Relaxed surfaces of Zr2CH (P3m1)

Miller indices refer to the conventional cell with roughly a = 3.3 Å, c = 5.5 Å. A slab's termination, or an adsorbate's site, needn't be the most stable one. Unless it was free, the lattice is the bulk crystal's, which may come from another functional.

A (0001) slab (2 C, 2 H and 4 Zr atoms, net moment 1.3 μB), relaxed in r2SCAN with the first 4 atoms held:
8
Lattice="3.3418 0 0 -1.6709 2.8941 0 0 0 23.8655" pbc="T T F"
Zr 0 0 6.292
C 1.671 0.965 7.501
Zr 0 1.929 8.811
H 0 0 9.649
Zr 0 0 11.714
C 1.671 0.965 12.995
Zr 0 1.929 14.234
H 0 0 15.253

A (0001) slab with CO added as an adsorbate (7 C, 6 H, 1 O and 12 Zr atoms, net moment 1.2 μB), relaxed in r2SCAN with the first 12 atoms held:
26
Lattice="0 5.7881 0 -5.0127 2.8941 0 0 0 23.8655" pbc="T T F"
H 0 0 6.123
H -1.671 2.894 6.123
H -3.342 5.788 6.123
Zr -3.342 1.929 7.14
Zr 0 1.929 7.14
Zr -1.671 4.823 7.14
C -1.671 0.965 8.393
C -3.342 3.859 8.393
C 0 3.859 8.393
Zr 0 0 9.649
Zr -1.671 2.894 9.649
Zr -3.342 5.788 9.649
H -4.977 2.914 11.719
H -1.651 2.898 11.712
H -3.328 5.803 11.712
Zr -1.644 4.839 12.472
Zr -3.322 1.941 12.564
Zr -4.993 4.835 12.564
C -1.657 0.959 13.834
C -3.278 3.895 13.822
C -5.011 6.768 13.834
Zr -1.66 2.989 15.116
Zr -0.081 5.741 15.148
Zr -3.254 5.75 15.116
C -1.567 4.883 16.389
O -2.682 4.24 16.74
